Relaxed structures: Sn3O4

In Sn3O4, one Sn atom in 12 (3-fold site) was replaced by Na, Ru or Ta. All runs used one cell of 28 atoms, in which the atoms and the lattice relaxed.

Na substituting for Sn (3-fold site) in Sn3O4 (P21/c), 1 in 12, relaxed in r2SCAN+rVV10:
28
Lattice="-0.4193 4.8639 5.8302 -0.4607 -4.8174 5.787 7.8459 0.0339 0.0121" pbc="T T T"
Sn 0.001 0.026 0.035
O 6.919 -0.918 1.608
Sn 5.082 0.094 1.734
O 1.742 -1.702 2.805
Sn -0.148 -2.394 2.902
O 5.727 1.612 2.96
Sn -0.212 2.434 2.962
Na 2.328 -0.004 3.995
O 0.431 1.109 4.289
O 6.731 -1.41 4.465
O 6.659 3.539 4.513
Sn 4.869 -2.355 4.563
Sn 4.896 2.492 4.674
Sn -0.384 -0.008 5.745
O 5.521 -3.851 5.846
O 1.422 -0.873 5.846
O 5.523 0.89 5.796
O 1.415 3.938 5.81
Sn 2.032 2.332 6.941
Sn 2.062 -2.303 7.024
O 0.258 -3.369 7.148
O 0.188 1.415 7.113
O 6.469 -0.952 7.379
Sn 4.688 0.096 7.527
O 1.182 -1.463 8.728
O 5.385 1.594 8.739
Sn 1.879 0.034 9.95
O 0.042 1.006 10.072

Na substituting for Sn (3-fold site) in Sn3O4 (P21/c), 1 in 12, relaxed in rVV10:
28
Lattice="-0.4511 5.0202 5.9327 -0.4891 -4.9638 5.8822 7.9926 0.0317 -0.0172" pbc="T T T"
Sn 0.001 0.03 0.038
O 7.064 -0.939 1.621
Sn 5.192 0.096 1.78
O 1.798 -1.809 2.857
Sn -0.154 -2.471 2.952
O 5.801 1.71 2.983
Sn -0.23 2.514 3.021
Na 2.288 -0.021 4
O 0.426 1.15 4.365
O 6.851 -1.452 4.51
Sn 4.958 -2.434 4.638
O 6.779 3.65 4.57
Sn 4.982 2.571 4.772
Sn -0.418 -0.001 5.837
O 5.594 -4.002 5.917
O 1.443 -0.849 5.94
O 5.581 0.872 5.851
O 1.434 4.109 5.928
Sn 2.018 2.404 7.009
Sn 2.052 -2.366 7.101
O 0.142 1.474 7.22
O 0.225 -3.465 7.269
O 6.582 -0.977 7.478
Sn 4.77 0.094 7.663
O 1.189 -1.542 8.882
O 5.447 1.684 8.85
Sn 1.868 0.038 10.089
O 0.003 1.047 10.246

Ru substituting for Sn (3-fold site) in Sn3O4 (P21/c), 1 in 12, relaxed in r2SCAN+rVV10:
28
Lattice="-0.2596 4.8175 5.7753 -0.4034 -4.7506 5.7068 7.612 0.1195 0.1419" pbc="T T T"
O 6.578 -0.771 1.731
Sn 4.752 0.221 2.042
O 1.658 -1.582 2.815
Sn -0.03 2.391 2.947
Sn 7.361 -2.226 2.972
O 5.688 1.696 3.068
Ru 2.652 -0.423 4.078
O 0.791 0.898 4.1
Sn 4.592 -2.173 4.601
O 6.5 -1.287 4.589
Sn 4.77 2.566 4.728
O 6.641 3.48 4.67
O 1.611 -0.826 5.741
Sn -0.252 0.044 5.662
O 1.531 3.998 5.778
Sn 7.103 -4.569 5.866
O 5.195 -3.686 5.892
O 5.455 1.003 5.865
Sn 2.194 -2.386 6.928
Sn 2.209 2.389 6.869
O 0.299 -3.259 6.957
O 0.325 1.548 6.963
O 6.524 -0.754 7.483
Sn 4.632 0.096 7.574
O 1.398 -1.435 8.599
O 5.23 1.702 8.76
Sn 2.02 0.129 9.808
O 0.122 1.003 9.874

Ru substituting for Sn (3-fold site) in Sn3O4 (P21/c), 1 in 12, relaxed in rVV10:
28
Lattice="-0.3458 4.8797 5.954 -0.4945 -4.8286 5.8991 7.8651 0.1218 0.0434" pbc="T T T"
O 6.89 -0.765 1.62
Sn 4.992 0.169 1.823
O 1.698 -1.573 2.889
Sn 7.572 -2.219 2.951
Sn -0.099 2.362 3.035
O 5.834 1.652 3.052
Ru 2.436 -0.47 4.329
O 0.718 0.833 4.29
O 6.685 -1.269 4.623
Sn 4.72 -2.109 4.661
O 6.805 3.493 4.677
Sn 4.873 2.521 4.758
Sn 7.291 -4.639 5.889
O 5.349 -3.725 5.904
Sn -0.375 0.034 5.924
O 1.515 4.088 5.919
O 5.561 0.992 6.01
O 1.611 -0.766 6.074
Sn 2.179 2.427 7.028
O 0.204 -3.333 7.193
Sn 2.144 -2.484 7.212
O 0.258 1.563 7.224
O 6.628 -0.799 7.652
Sn 4.714 0.11 7.788
O 1.294 -1.555 8.923
O 5.273 1.837 8.911
Sn 1.921 0.114 10.066
O 0 1.052 10.171

Ta substituting for Sn (3-fold site) in Sn3O4 (P21/c), 1 in 12, spin-polarized, relaxed in r2SCAN+rVV10:
28
Lattice="-0.5044 4.9204 5.7537 -0.4388 -4.9254 5.7636 8.4002 -0.0547 0.0081" pbc="T T T"
O 7.507 -0.996 1.591
Sn 5.646 -0.05 1.764
O 1.593 -1.498 2.877
O 6.476 1.416 2.992
O 1.112 1.41 3.988
Ta 1.762 -0.323 4.349
O 7.063 -1.605 4.368
Sn 5.246 -2.615 4.534
O 7.292 3.371 4.513
Sn 5.426 2.372 4.557
Sn 7.945 -4.902 5.774
O 6.046 -4.105 5.779
O 2.346 -1.323 5.79
Sn 7.816 -0.181 5.836
O 5.982 0.782 5.765
O 1.372 4.15 5.756
Sn 1.966 2.481 6.821
O 0.238 -3.309 6.994
O 0.107 1.562 7.039
Sn 2.248 -2.671 7.356
O 6.837 -1.069 7.382
Sn 4.961 -0.095 7.402
O 1.11 -1.241 8.424
Sn -0.63 -2.346 8.621
O 5.668 1.445 8.574
Sn 7.516 2.358 8.585
Sn 1.802 0.135 9.797
O -0.096 1.03 9.897
